Relaxed point defects in Al2SbGa4As5 (P3m1)

Each is one defect in a periodic cell, named by the atoms that it adds and removes. Nearby atoms may have rearranged, and its site needn't be the most stable one. Unless it was free, the lattice is the bulk crystal's, which may come from another functional.

One interstitial Sb atom (Al14As35Ga28Sb8, charge -3), loosely relaxed in r2SCAN+rVV10:
85
Lattice="-8.077 -6.9949 0 2.0192 -10.4923 0 -2.0192 -3.4974 20.0018" pbc="T T T"
Al -1.862 -8.127 0.024
Al -3.882 -4.627 0
Al -5.943 -15.056 0.092
Al 0.188 -4.576 0.064
Al -3.753 -11.59 0.231
Sb -1.181 -11.13 1.99
Sb -5.89 -9.474 2.125
Sb -7.885 -7.563 2.452
Sb -6.28 -14.741 2.744
Sb -2.109 -8.079 2.686
Sb -4.214 -4.811 2.658
Sb -0.443 -4.485 2.657
Sb -4.011 -12.021 2.908
Ga -0.034 -9.39 3.577
Ga -4.354 -16.296 3.658
Ga -3.938 -9.505 3.73
Ga -1.549 -13.049 3.804
Ga -6.417 -12.356 3.823
Ga -2.214 -5.867 3.833
Ga -1.089 -2.309 3.935
As -4.107 -16.323 6.122
As -0.067 -9.404 6.081
As -6.209 -12.834 6.221
As -2.086 -12.833 6.21
As -8.136 -9.357 6.2
As -4.092 -9.354 6.164
As -2.107 -5.845 6.243
Ga -6.16 -15.2 6.911
Ga -6.115 -8.164 6.909
Ga -2.066 -8.209 6.938
Ga -4.157 -11.695 6.958
Ga -0.052 -11.7 7.02
Ga -4.141 -4.665 6.979
Ga -0.103 -4.651 7.039
As -6.095 -15.145 9.403
As -4.077 -11.638 9.432
As -2.042 -8.155 9.413
As -6.078 -8.14 9.396
As -4.085 -4.657 9.44
As -8.119 -11.642 9.483
As -0.031 -11.638 9.467
Ga -4.069 -16.32 10.234
Ga -6.07 -12.823 10.233
Ga -2.043 -12.817 10.234
Ga -8.077 -9.303 10.239
Ga -4.05 -9.311 10.224
Ga -0.013 -9.311 10.236
Ga -2.045 -5.831 10.243
As -4.014 -16.296 12.683
As -6.015 -12.8 12.684
As -1.982 -12.787 12.685
As -8.043 -9.29 12.688
As -4.006 -9.29 12.67
As 0.037 -9.286 12.677
As -1.99 -5.803 12.701
Ga -6.033 -15.126 13.505
Ga -2.003 -15.114 13.501
Ga -8.039 -11.615 13.5
Ga -4.001 -11.612 13.487
Ga 0.033 -11.607 13.506
Ga -6.033 -8.132 13.503
Ga -1.99 -8.138 13.5
As -5.989 -15.162 15.939
As -1.96 -15.13 15.948
As -7.976 -11.647 15.949
As -3.94 -11.627 15.926
As -5.984 -8.168 15.949
As -1.943 -8.17 15.945
As -7.983 -18.616 15.959
Al -5.913 -12.841 16.719
Al -1.936 -5.831 16.689
Al -7.986 -16.296 16.835
Al -3.969 -16.338 16.751
Al -1.913 -12.783 16.754
Al -7.997 -9.316 16.795
Al -3.954 -9.314 16.782
As -5.79 -12.842 19.129
As -1.781 -5.812 19.093
As -3.845 -16.317 19.162
As -1.831 -12.75 19.187
As -7.951 -9.267 19.246
As -3.857 -9.279 19.221
As -7.859 -16.222 19.286
Al -7.806 -11.639 19.915
Al -1.715 -15.125 19.95

One interstitial Sb atom (Al14As35Ga28Sb8, charge +2, atomic moments summing to 0.5 μB), loosely relaxed in r2SCAN+rVV10:
85
Lattice="-8.077 -6.9949 0 2.0192 -10.4923 0 -2.0192 -3.4974 20.0018" pbc="T T T"
Sb -6.012 -17.427 1.486
Sb -4.105 -11.719 2.649
Sb -2.027 -8.123 2.623
Sb -4.044 -4.687 2.612
Sb -0.101 -4.693 2.639
Sb -6.02 -14.903 2.659
Sb -0.244 -11.751 2.74
Sb -5.891 -8.345 2.685
Ga -0.003 -9.297 3.695
Ga -6.031 -5.872 3.687
Ga -0.056 -2.352 3.707
Ga -2.082 -5.834 3.774
Ga -2.236 -12.961 3.884
Ga -6.159 -12.558 3.915
Ga -3.774 -9.487 3.86
As -8.093 -9.325 6.148
As 0 -9.323 6.141
As -6.073 -5.834 6.131
As -4.019 -9.329 6.235
As -2.033 -5.822 6.186
As -6.084 -12.793 6.278
As -2.061 -12.842 6.261
Ga -6.075 -15.172 6.973
Ga -0.015 -11.645 6.964
Ga -6.096 -8.147 6.959
Ga -2.004 -8.139 6.994
Ga -4.07 -4.689 7.001
Ga -0.056 -4.627 7.019
Ga -4.056 -11.643 7.06
As -6.07 -15.162 9.419
As -0.008 -11.664 9.412
As -6.065 -8.167 9.408
As -2.016 -8.158 9.432
As -4.06 -4.681 9.436
As -4.044 -11.66 9.478
As -8.1 -11.648 9.451
Ga -4.044 -16.339 10.22
Ga -6.065 -12.834 10.227
Ga -2.007 -12.843 10.228
Ga -8.072 -9.326 10.229
Ga -4.03 -9.325 10.225
Ga 0.002 -9.345 10.222
Ga -2.023 -5.837 10.233
As -4.029 -16.317 12.663
As -6.053 -12.823 12.672
As -2.001 -12.828 12.677
As -8.068 -9.317 12.677
As -4.023 -9.317 12.667
As 0.002 -9.327 12.669
As -2.013 -5.816 12.677
Ga -6.063 -15.151 13.441
Ga -4.035 -11.649 13.446
Ga -6.052 -8.148 13.441
Ga -2.026 -15.148 13.475
Ga -8.078 -11.646 13.465
Ga -0.004 -11.647 13.474
Ga -2.021 -8.138 13.459
As -6.051 -15.16 15.891
As -2.02 -15.162 15.939
As -8.068 -11.67 15.929
As -4.022 -11.659 15.912
As 0.009 -11.66 15.936
As -6.031 -8.162 15.891
As -2.018 -8.156 15.92
Al -8.035 -9.328 16.645
Al -8.064 -16.312 16.662
Al -4.042 -16.336 16.67
Al -6.029 -12.84 16.668
Al -2.003 -12.835 16.7
Al -4.021 -9.334 16.691
Al -2.011 -5.832 16.705
As -8.065 -16.267 19.126
As -4.084 -16.347 19.139
As -5.974 -12.855 19.143
As -7.989 -9.325 19.11
As -1.999 -12.828 19.202
As -4.004 -9.325 19.166
As -2.019 -5.832 19.206
Al -8.001 -18.572 19.891
Al -7.973 -11.693 19.894
Al -6.017 -8.162 19.936
Al -6.061 -15.16 19.951
Al -2.122 -15.21 19.982
Al -4.018 -11.642 19.956
Al -2.01 -8.169 19.966

One interstitial Sb atom (Al14As35Ga28Sb8, charge -2, atomic moments summing to 0.5 μB), relaxed in r2SCAN+rVV10:
85
Lattice="-8.077 -6.9949 0 2.0192 -10.4923 0 -2.0192 -3.4974 20.0018" pbc="T T T"
Al -5.955 -15.075 0.048
Al 0.149 -4.604 0.042
Al -3.798 -11.605 0.157
Sb -1.126 -11.098 2.06
Sb -5.887 -9.412 2.136
Sb -7.901 -7.546 2.482
Sb -6.219 -14.769 2.696
Sb -2.115 -8.054 2.658
Sb -4.219 -4.784 2.661
Sb -0.366 -4.517 2.677
Sb -3.936 -11.941 2.84
Ga -0.044 -9.294 3.622
Ga -4.328 -16.303 3.691
Ga -3.94 -9.457 3.748
Ga -1.505 -13.058 3.838
Ga -6.337 -12.431 3.821
Ga -2.204 -5.846 3.824
Ga -1.045 -2.349 3.938
As -4.118 -16.304 6.145
As -0.072 -9.384 6.108
As -6.199 -12.811 6.233
As -2.099 -12.813 6.212
As -8.162 -9.357 6.216
As -4.103 -9.326 6.171
As -2.115 -5.836 6.236
Ga -6.166 -15.178 6.934
Ga -6.144 -8.147 6.918
Ga -4.157 -11.659 6.97
Ga -0.066 -11.685 7.036
Ga -2.072 -8.188 6.96
Ga -4.142 -4.648 6.99
Ga -0.115 -4.649 7.054
As -6.097 -15.14 9.413
As -4.076 -11.638 9.436
As -2.044 -8.152 9.425
As -6.084 -8.138 9.401
As -4.08 -4.652 9.448
As -8.118 -11.645 9.494
As -0.036 -11.629 9.479
Ga -4.066 -16.317 10.233
Ga -6.068 -12.821 10.245
Ga -2.043 -12.815 10.24
Ga -8.082 -9.302 10.237
Ga -4.056 -9.309 10.226
Ga -0.014 -9.305 10.246
Ga -2.046 -5.831 10.251
As -4.007 -16.305 12.682
As -6.016 -12.805 12.694
As -1.98 -12.799 12.688
As -8.042 -9.3 12.685
As -4.01 -9.296 12.671
As 0.032 -9.298 12.688
As -1.99 -5.809 12.703
Ga -6.029 -15.136 13.493
Ga -2.001 -15.122 13.502
Ga -8.041 -11.623 13.5
Ga -3.998 -11.617 13.48
Ga 0.034 -11.621 13.502
Ga -6.035 -8.137 13.498
Ga -1.996 -8.141 13.494
As -5.986 -15.178 15.927
As -1.96 -15.141 15.947
As -7.981 -11.656 15.949
As -3.935 -11.634 15.916
As -5.985 -8.171 15.943
As -1.944 -8.177 15.935
As 0.087 -11.635 15.955
Al -5.914 -12.851 16.684
Al -1.939 -5.842 16.688
Al -7.99 -16.305 16.807
Al -3.966 -16.344 16.753
Al -1.918 -12.8 16.755
Al -7.995 -9.322 16.781
Al -3.955 -9.32 16.764
As -5.799 -12.856 19.094
As -1.792 -5.833 19.099
As -3.862 -16.322 19.174
As -1.852 -12.787 19.199
As -7.958 -9.282 19.237
As -3.886 -9.298 19.209
As -7.893 -16.238 19.26
Al -7.807 -11.66 19.874
Al -1.731 -15.157 19.963
Al -3.897 -11.637 19.998
Al -5.92 -8.135 19.999

One interstitial Ga atom (Al14As35Ga29Sb7, charge +1), relaxed in r2SCAN+rVV10:
85
Lattice="-8.077 -6.9949 0 2.0192 -10.4923 0 -2.0192 -3.4974 20.0018" pbc="T T T"
Ga -4.047 -13.966 1.334
Sb 0.024 -11.679 2.631
Sb -6.09 -8.164 2.628
Sb -2.032 -8.179 2.633
Sb 0.019 -4.653 2.627
Sb -6.161 -15.216 2.668
Sb -4.01 -11.529 2.655
Sb -3.937 -4.742 2.662
Ga -6.029 -12.819 3.665
Ga -1.995 -12.845 3.667
Ga -8.069 -9.342 3.719
Ga -6.054 -5.841 3.683
Ga -0.103 -9.404 3.77
Ga -4.063 -9.206 3.78
Ga -1.885 -5.898 3.763
As -6.047 -12.821 6.113
As -2.017 -12.822 6.113
As -8.073 -9.324 6.145
As -6.055 -5.829 6.123
As -4.041 -9.312 6.186
As -0.009 -9.335 6.178
As -1.998 -5.828 6.176
Ga -6.06 -15.143 6.924
Ga -4.044 -11.661 6.936
Ga -4.054 -4.648 6.925
Ga -0.014 -11.669 6.953
Ga -8.065 -11.645 6.954
Ga -6.08 -8.142 6.96
Ga -2.025 -8.149 6.975
As -6.061 -15.157 9.379
As -8.074 -11.657 9.403
As -4.044 -11.66 9.39
As -0.006 -11.666 9.401
As -6.066 -8.15 9.406
As -2.017 -8.158 9.415
As -4.041 -4.662 9.38
Ga -4.029 -16.317 10.195
Ga -6.05 -12.838 10.194
Ga -2.014 -12.834 10.194
Ga -8.067 -9.333 10.202
Ga -4.033 -9.331 10.193
Ga 0.015 -9.339 10.195
Ga -2.012 -5.829 10.197
As -6.054 -12.821 12.648
As -2.016 -12.821 12.649
As -4.033 -9.318 12.646
As -2.016 -5.815 12.649
As -4.038 -16.317 12.651
As -8.073 -9.315 12.655
As 0.009 -9.324 12.65
Ga -2.034 -15.146 13.448
Ga -8.084 -11.639 13.443
Ga -4.047 -11.643 13.437
Ga -2.019 -8.144 13.44
Ga -6.066 -15.145 13.457
Ga -0.011 -11.645 13.456
Ga -6.064 -8.15 13.455
As -6.061 -15.157 15.922
As -2.027 -15.167 15.91
As -8.087 -11.659 15.904
As -4.043 -11.66 15.891
As -0.01 -11.663 15.921
As -6.06 -8.169 15.921
As -2.016 -8.16 15.904
Al -8.075 -16.329 16.702
Al -4.036 -16.333 16.703
Al -6.057 -12.817 16.672
Al -2.03 -12.839 16.679
Al -8.078 -9.336 16.697
Al -4.023 -9.338 16.681
Al -2.017 -5.835 16.696
As -6.059 -12.775 19.135
As -2.066 -12.847 19.143
As -3.989 -9.344 19.15
As -8.081 -16.318 19.189
As -4.021 -16.334 19.184
As -8.086 -9.341 19.177
As -2.016 -5.826 19.164
Al -8.151 -18.696 19.947
Al -6.05 -15.074 19.937
Al -6.008 -8.21 19.945
Al -2.011 -15.158 19.972
Al -8.092 -11.664 19.966
Al -4.047 -11.657 19.96
Al -2.021 -8.146 19.966

One interstitial Al atom (Al15As35Ga28Sb7, charge +1), relaxed in r2SCAN+rVV10:
85
Lattice="-8.077 -6.9949 0 2.0192 -10.4923 0 -2.0192 -3.4974 20.0018" pbc="T T T"
Al -4.044 -13.974 1.42
Sb 0.027 -11.681 2.626
Sb -4.016 -11.522 2.642
Sb -6.087 -8.173 2.622
Sb -2.035 -8.183 2.626
Sb 0.019 -4.656 2.619
Sb -6.173 -15.226 2.655
Sb -3.925 -4.749 2.65
Ga -6.032 -12.825 3.66
Ga -1.995 -12.842 3.659
Ga -8.068 -9.347 3.718
Ga -6.052 -5.849 3.674
Ga -0.115 -9.407 3.778
Ga -4.062 -9.206 3.791
Ga -1.874 -5.907 3.771
As -6.047 -12.823 6.109
As -2.017 -12.823 6.106
As -8.074 -9.324 6.144
As -6.056 -5.827 6.114
As -4.043 -9.31 6.195
As -0.011 -9.337 6.185
As -1.998 -5.828 6.181
Ga -6.061 -15.143 6.925
Ga -4.044 -11.663 6.933
Ga -4.054 -4.648 6.924
Ga -0.014 -11.672 6.954
Ga -8.064 -11.645 6.956
Ga -6.083 -8.139 6.96
Ga -2.026 -8.149 6.982
As -6.061 -15.156 9.379
As -8.073 -11.655 9.404
As -4.044 -11.66 9.388
As -0.007 -11.666 9.401
As -2.017 -8.157 9.418
As -6.068 -8.148 9.406
As -4.043 -4.661 9.379
Ga -4.029 -16.316 10.197
Ga -6.05 -12.837 10.196
Ga -2.015 -12.833 10.194
Ga -8.068 -9.331 10.204
Ga -4.034 -9.33 10.192
Ga 0.016 -9.339 10.196
Ga -2.012 -5.827 10.198
As -6.054 -12.82 12.648
As -2.016 -12.818 12.648
As -4.034 -9.316 12.645
As -2.017 -5.812 12.649
As -4.038 -16.314 12.652
As -8.073 -9.314 12.657
As 0.009 -9.323 12.651
Ga -2.034 -15.142 13.448
Ga -8.085 -11.639 13.442
Ga -4.047 -11.641 13.437
Ga -2.02 -8.142 13.439
Ga -6.066 -15.143 13.459
Ga -0.012 -11.644 13.458
Ga -6.063 -8.147 13.455
As -6.061 -15.157 15.924
As -2.027 -15.165 15.909
As -8.088 -11.66 15.902
As -4.044 -11.66 15.89
As -0.01 -11.663 15.923
As -6.06 -8.169 15.921
As -2.018 -8.158 15.902
Al -8.078 -16.326 16.701
Al -4.035 -16.332 16.703
Al -6.057 -12.816 16.674
Al -2.032 -12.838 16.68
Al -8.077 -9.337 16.695
Al -4.022 -9.338 16.682
Al -2.018 -5.834 16.695
As -6.056 -12.784 19.135
As -2.063 -12.838 19.144
As -8.078 -16.318 19.188
As -4.019 -16.332 19.187
As -8.085 -9.338 19.177
As -3.993 -9.34 19.15
As -2.014 -5.824 19.164
Al -8.135 -18.688 19.939
Al -6.05 -15.091 19.935
Al -6.018 -8.202 19.936
Al -2.009 -15.151 19.965
Al -8.087 -11.664 19.957
Al -4.049 -11.656 19.953
Al -2.021 -8.147 19.956

Sb in place of one Ga atom (Al14As35Ga27Sb8, charge +1, atomic moments summing to 0.5 μB), relaxed in r2SCAN+rVV10:
84
Lattice="-8.077 -6.9949 0 2.0192 -10.4923 0 -2.0192 -3.4974 20.0018" pbc="T T T"
Sb -6.235 -15.071 2.538
Sb -6.06 -8.374 2.543
Sb 0.001 -11.67 2.65
Sb -2.031 -8.188 2.642
Sb -3.874 -4.613 2.556
Sb -4.032 -11.679 2.656
Sb 0.004 -4.679 2.659
Ga -6.036 -12.815 3.737
Ga -2.011 -12.825 3.73
Ga -8.108 -9.356 3.738
Ga -4.002 -9.359 3.743
Ga -0.019 -9.37 3.731
Sb -6.067 -5.852 3.682
Ga -1.972 -5.893 3.735
As -6.051 -12.827 6.166
As -2.01 -12.826 6.162
As -8.072 -9.323 6.166
As -4.03 -9.33 6.171
As 0.008 -9.326 6.162
As -2.006 -5.831 6.164
As -6.042 -5.826 6.414
Ga -6.102 -15.129 7.018
Ga -4.042 -11.659 6.973
Ga -8.079 -11.649 6.968
Ga -0.007 -11.649 6.971
Ga -6.06 -8.203 7.016
Ga -2.023 -8.154 6.97
Ga -3.992 -4.633 7.021
As -8.083 -11.66 9.418
As -4.038 -11.662 9.421
As 0.001 -11.657 9.42
As -2.026 -8.163 9.418
As -6.075 -15.147 9.456
As -6.062 -8.176 9.45
As -4.027 -4.653 9.457
Ga -4.029 -16.328 10.216
Ga -6.052 -12.817 10.233
Ga -2.003 -12.818 10.236
Ga -8.074 -9.342 10.236
Ga -4.024 -9.342 10.231
Ga -0.005 -9.338 10.231
Ga -2.002 -5.843 10.233
As -4.035 -16.316 12.669
As -6.054 -12.809 12.68
As -2.013 -12.811 12.682
As -8.074 -9.319 12.687
As -4.029 -9.318 12.681
As 0.001 -9.323 12.679
As -2.009 -5.822 12.681
Ga -6.066 -15.14 13.465
Ga -2.029 -15.142 13.466
Ga -8.084 -11.641 13.489
Ga -4.045 -11.642 13.48
Ga -0.008 -11.643 13.489
Ga -6.062 -8.146 13.48
Ga -2.023 -8.145 13.482
As -6.06 -15.152 15.921
As -2.025 -15.154 15.922
As -8.081 -11.655 15.948
As -4.043 -11.655 15.933
As -0.005 -11.654 15.948
As -6.059 -8.156 15.941
As -2.023 -8.157 15.935
Al -8.071 -16.311 16.709
Al -4.037 -16.314 16.712
Al -6.049 -12.829 16.712
Al -2.022 -12.83 16.709
Al -8.073 -9.324 16.723
Al -4.031 -9.33 16.713
Al -2.025 -5.83 16.714
As -8.073 -16.29 19.174
As -4.037 -16.295 19.181
As -6.041 -12.823 19.179
As -2.029 -12.827 19.173
As -8.075 -9.314 19.2
As -4.023 -9.328 19.181
As -2.035 -5.83 19.181
Al -8.102 -18.627 19.891
Al -8.083 -11.665 19.899
Al -6.043 -8.141 19.902
Al -6.063 -15.144 19.983
Al -2.022 -15.143 19.979
Al -4.042 -11.65 19.972
Al -2.024 -8.153 19.988

Sb in place of one Al atom (Al13As35Ga28Sb8, charge +2), loosely relaxed in r2SCAN+rVV10:
84
Lattice="-8.077 -6.9949 0 2.0192 -10.4923 0 -2.0192 -3.4974 20.0018" pbc="T T T"
Al 0.005 -11.713 0.037
Al -3.992 -11.619 0.031
Al -6.062 -8.215 0.035
Al -2.07 -8.105 0.033
Al -4 -4.616 0.029
Al -0.061 -4.628 0.038
Sb -6.054 -15.138 0.13
Sb -4.024 -11.684 2.668
Sb -0.001 -11.717 2.676
Sb -6.072 -8.208 2.67
Sb -2.06 -8.143 2.671
Sb -4.029 -4.664 2.671
Sb -0.015 -4.686 2.679
Sb -6.075 -15.195 2.958
Ga -8.07 -9.356 3.75
Ga -4.041 -9.359 3.722
Ga -0.125 -9.414 3.721
Ga -5.959 -5.911 3.738
Ga -6.049 -12.764 3.764
Ga -2.022 -12.848 3.754
Ga -2.016 -5.836 3.756
As -4.032 -9.318 6.15
As -6.051 -12.806 6.186
As -2.019 -12.813 6.171
As -8.072 -9.315 6.168
As -0.003 -9.319 6.153
As -6.043 -5.82 6.164
As -2.013 -5.818 6.174
Ga -6.064 -15.144 6.957
Ga -8.087 -11.637 6.97
Ga -4.042 -11.633 6.971
Ga -0.009 -11.648 6.964
Ga -6.059 -8.153 6.962
Ga -2.029 -8.144 6.963
Ga -4.039 -4.645 6.97
As -6.064 -15.161 9.407
As -8.082 -11.657 9.416
As -4.041 -11.657 9.417
As -0.001 -11.66 9.413
As -6.059 -8.162 9.411
As -2.024 -8.159 9.411
As -4.043 -4.662 9.415
Ga -4.031 -16.33 10.202
Ga -6.051 -12.834 10.201
Ga -2.01 -12.83 10.209
Ga -8.065 -9.335 10.208
Ga -4.03 -9.333 10.21
Ga 0.004 -9.337 10.201
Ga -2.013 -5.835 10.209
As -4.038 -16.32 12.659
As -6.052 -12.823 12.658
As -2.015 -12.825 12.666
As -8.071 -9.322 12.665
As -4.033 -9.324 12.664
As 0.003 -9.32 12.659
As -2.011 -5.822 12.665
Ga -2.03 -15.151 13.449
Ga -6.066 -15.146 13.446
Ga -8.078 -11.647 13.449
Ga -4.047 -11.65 13.447
Ga -0.009 -11.645 13.44
Ga -6.064 -8.151 13.449
Ga -2.027 -8.147 13.446
As -6.058 -15.151 15.917
As -2.027 -15.162 15.921
As -8.082 -11.666 15.922
As -4.048 -11.655 15.92
As -0.005 -11.655 15.926
As -6.057 -8.157 15.92
As -2.032 -8.155 15.915
Al -8.078 -16.317 16.648
Al -8.073 -9.331 16.649
Al -4.04 -16.324 16.701
Al -6.055 -12.827 16.701
Al -2.018 -12.826 16.651
Al -4.036 -9.329 16.7
Al -2.02 -5.832 16.702
As -8.078 -16.18 19.149
As -4.037 -16.302 19.176
As -2.107 -12.874 19.166
As -6.044 -12.811 19.178
As -7.968 -9.385 19.154
As -4.041 -9.311 19.176
As -2.013 -5.825 19.178

Sb in place of one Al atom (Al13As35Ga28Sb8, charge +1, atomic moments summing to 0.5 μB), loosely relaxed in r2SCAN+rVV10:
84
Lattice="-8.077 -6.9949 0 2.0192 -10.4923 0 -2.0192 -3.4974 20.0018" pbc="T T T"
Al -0.039 -11.699 0.019
Al -3.985 -11.636 0.035
Al -6.062 -8.225 0.02
Al -2.101 -8.111 0.025
Al -3.964 -4.649 0.024
Al -0.025 -4.608 0.032
Sb -6.057 -15.169 0.052
Sb -4.021 -11.67 2.679
Sb -0.005 -11.684 2.666
Sb -6.072 -8.198 2.665
Sb -2.043 -8.148 2.668
Sb -4.032 -4.667 2.672
Sb -0.018 -4.669 2.677
Sb -6.069 -15.159 2.905
Ga -2.009 -12.844 3.733
Ga -0.074 -9.381 3.723
Ga -8.078 -9.343 3.728
Ga -4.034 -9.344 3.713
Ga -5.989 -5.894 3.724
Ga -2.017 -5.839 3.734
Ga -6.051 -12.755 3.75
As -4.035 -9.318 6.149
As -6.054 -12.806 6.177
As -2.018 -12.819 6.161
As -8.076 -9.317 6.158
As -0.008 -9.329 6.159
As -6.044 -5.828 6.158
As -2.012 -5.823 6.163
Ga -6.067 -15.148 6.944
Ga -0.012 -11.652 6.965
Ga -8.09 -11.636 6.965
Ga -4.041 -11.637 6.964
Ga -6.064 -8.154 6.96
Ga -2.031 -8.147 6.962
Ga -4.04 -4.649 6.962
As -6.066 -15.162 9.402
As -8.085 -11.656 9.415
As -4.039 -11.658 9.415
As -0.002 -11.663 9.417
As -6.061 -8.165 9.413
As -2.025 -8.16 9.414
As -4.042 -4.66 9.412
Ga -4.03 -16.329 10.201
Ga -6.052 -12.835 10.199
Ga -2.009 -12.83 10.221
Ga -8.067 -9.334 10.221
Ga -4.03 -9.333 10.213
Ga 0.004 -9.34 10.213
Ga -2.014 -5.836 10.213
As -4.038 -16.319 12.656
As -6.053 -12.822 12.655
As -2.012 -12.82 12.679
As -8.074 -9.319 12.677
As -4.03 -9.323 12.665
As 0.003 -9.327 12.672
As -2.015 -5.82 12.665
Ga -6.064 -15.144 13.453
Ga -2.033 -15.15 13.46
Ga -8.08 -11.65 13.456
Ga -4.051 -11.647 13.458
Ga -0.008 -11.648 13.491
Ga -6.059 -8.148 13.455
Ga -2.026 -8.143 13.458
As -6.051 -15.151 15.915
As -2.029 -15.164 15.923
As -8.086 -11.673 15.917
As -4.062 -11.648 15.921
As -6.049 -8.156 15.915
As -2.03 -8.153 15.92
As -0.004 -11.66 15.974
Al -8.073 -16.301 16.677
Al -4.038 -16.329 16.714
Al -6.062 -12.83 16.718
Al -2.047 -12.832 16.677
Al -8.047 -9.346 16.674
Al -4.032 -9.325 16.718
Al -2.023 -5.83 16.717
As -8.063 -16.122 19.147
As -2.22 -12.9 19.146
As -7.864 -9.438 19.136
As -4.048 -16.345 19.183
As -6.066 -12.837 19.186
As -3.992 -9.312 19.188
As -2.04 -5.799 19.188

Al in place of one Sb atom (Al15As35Ga28Sb6, charge -2), loosely relaxed in r2SCAN+rVV10:
84
Lattice="-8.077 -6.9949 0 2.0192 -10.4923 0 -2.0192 -3.4974 20.0018" pbc="T T T"
Al -4.056 -11.664 0.023
Al -0.004 -11.644 0.015
Al -2.004 -8.177 0.045
Al -6.058 -8.143 0.027
Al -4.052 -4.672 0.049
Al 0.016 -4.665 0.039
Al -6.062 -15.148 0.098
Al -6.054 -15.184 2.614
Sb -0.009 -11.609 2.648
Sb -4.098 -11.748 2.663
Sb -1.987 -8.243 2.701
Sb -6.036 -8.117 2.674
Sb -4.057 -4.73 2.703
Sb 0.071 -4.694 2.69
Ga -1.992 -12.849 3.632
Ga -4.054 -9.396 3.64
Ga -8.077 -9.325 3.623
Ga -1.988 -5.872 3.64
Ga -6.071 -13.082 3.737
Ga 0.186 -9.231 3.695
Ga -6.224 -5.727 3.685
As -2.01 -12.82 6.106
As -8.08 -9.319 6.101
As -4.037 -9.331 6.111
As -0.002 -9.324 6.146
As -6.053 -5.825 6.14
As -2.002 -5.831 6.112
As -6.048 -12.816 6.168
Ga -8.081 -11.642 6.93
Ga -4.035 -11.65 6.938
Ga -0.01 -11.649 6.929
Ga -6.07 -8.155 6.909
Ga -2.027 -8.157 6.921
Ga -4.042 -4.66 6.908
Ga -6.068 -15.15 6.953
As -6.067 -15.149 9.421
As -0.004 -11.656 9.403
As -8.09 -11.642 9.404
As -4.033 -11.645 9.409
As -6.067 -8.154 9.387
As -2.037 -8.146 9.395
As -4.041 -4.653 9.387
Ga -4.028 -16.32 10.205
Ga -6.052 -12.815 10.204
Ga -2.007 -12.827 10.218
Ga -8.066 -9.323 10.219
Ga -4.039 -9.317 10.213
Ga -0.006 -9.326 10.209
Ga -2.018 -5.823 10.215
As -4.032 -16.318 12.668
As -6.054 -12.81 12.666
As -2.017 -12.82 12.677
As -8.069 -9.315 12.677
As -4.033 -9.316 12.67
As -0.002 -9.318 12.673
As -2.017 -5.818 12.673
Ga -6.064 -15.141 13.479
Ga -2.03 -15.148 13.494
Ga -8.085 -11.645 13.49
Ga -4.05 -11.641 13.49
Ga -0.01 -11.645 13.489
Ga -6.059 -8.149 13.495
Ga -2.03 -8.145 13.494
As -6.056 -15.147 15.938
As -8.079 -11.656 15.948
As -0.002 -11.653 15.94
As -4.047 -11.648 15.947
As -2.029 -8.155 15.95
As -2.024 -15.153 15.95
As -6.057 -8.157 15.951
Al -8.073 -16.314 16.746
Al -2.021 -12.819 16.75
Al -4.038 -16.323 16.765
Al -6.052 -12.822 16.766
Al -8.069 -9.327 16.756
Al -4.035 -9.326 16.781
Al -2.014 -5.827 16.764
As -8.075 -16.325 19.181
As -4.039 -16.326 19.22
As -6.05 -12.824 19.219
As -2.004 -12.819 19.185
As -8.077 -9.319 19.194
As -4.029 -9.329 19.241
As -2.013 -5.829 19.217

Al in place of one Sb atom (Al15As35Ga28Sb6, charge -1, atomic moments summing to 0.6 μB), relaxed in r2SCAN+rVV10:
84
Lattice="-8.077 -6.9949 0 2.0192 -10.4923 0 -2.0192 -3.4974 20.0018" pbc="T T T"
Al -6.063 -15.155 0.04
Al -4.058 -11.679 0.014
Al 0.004 -11.635 0.01
Al -2.007 -8.179 0.016
Al -6.056 -8.144 0.02
Al -4.048 -4.672 0.018
Al 0.018 -4.675 0.013
Al -6.028 -15.205 2.546
Sb -4.132 -11.779 2.681
Sb 0.03 -11.538 2.673
Sb -2.013 -8.25 2.678
Sb -6.026 -8.088 2.682
Sb -4.039 -4.684 2.676
Sb 0.048 -4.689 2.675
Ga -1.982 -12.797 3.646
Ga -2.013 -5.868 3.646
Ga -4.186 -16.173 3.7
Ga -4.077 -9.403 3.682
Ga -8.065 -9.306 3.651
Ga 0.166 -9.134 3.74
Ga -6.137 -13.089 3.751
As -2.01 -12.816 6.111
As -8.075 -9.319 6.115
As -4.035 -9.333 6.135
As -6.046 -5.824 6.146
As -2.01 -5.828 6.113
As -6.059 -12.831 6.173
As 0.005 -9.318 6.168
Ga -4.039 -11.656 6.937
Ga -0.009 -11.652 6.936
Ga -8.088 -11.645 6.933
Ga -6.065 -8.152 6.925
Ga -2.024 -8.146 6.936
Ga -4.04 -4.654 6.92
Ga -6.056 -15.159 6.978
As -6.062 -15.158 9.435
As -8.087 -11.653 9.401
As -4.039 -11.657 9.404
As -0.005 -11.659 9.406
As -6.065 -8.162 9.395
As -2.032 -8.153 9.402
As -4.039 -4.657 9.392
Ga -4.022 -16.329 10.212
Ga -6.053 -12.826 10.212
Ga -2.011 -12.832 10.219
Ga -8.068 -9.333 10.217
Ga -4.035 -9.33 10.211
Ga -0.003 -9.332 10.218
Ga -2.015 -5.83 10.215
As -4.031 -16.32 12.672
As -6.054 -12.814 12.672
As -2.018 -12.821 12.678
As -8.068 -9.319 12.678
As -4.032 -9.321 12.671
As -0.001 -9.32 12.679
As -2.015 -5.82 12.673
Ga -6.062 -15.142 13.481
Ga -2.028 -15.148 13.493
Ga -8.084 -11.646 13.492
Ga -4.05 -11.642 13.491
Ga -0.008 -11.647 13.488
Ga -6.058 -8.149 13.495
Ga -2.031 -8.143 13.493
As -6.053 -15.155 15.938
As -2.022 -15.16 15.947
As -8.079 -11.664 15.947
As -4.049 -11.656 15.945
As 0 -11.661 15.937
As -6.055 -8.16 15.95
As -2.027 -8.158 15.947
Al -8.071 -16.321 16.728
Al -2.022 -12.828 16.731
Al -8.065 -9.335 16.741
Al -4.034 -16.326 16.76
Al -6.054 -12.833 16.761
Al -4.032 -9.333 16.764
Al -2.014 -5.831 16.761
As -8.073 -16.332 19.166
As -4.029 -16.324 19.223
As -6.055 -12.835 19.224
As -2.011 -12.821 19.168
As -8.071 -9.325 19.18
As -4.029 -9.334 19.226
As -2.011 -5.832 19.223
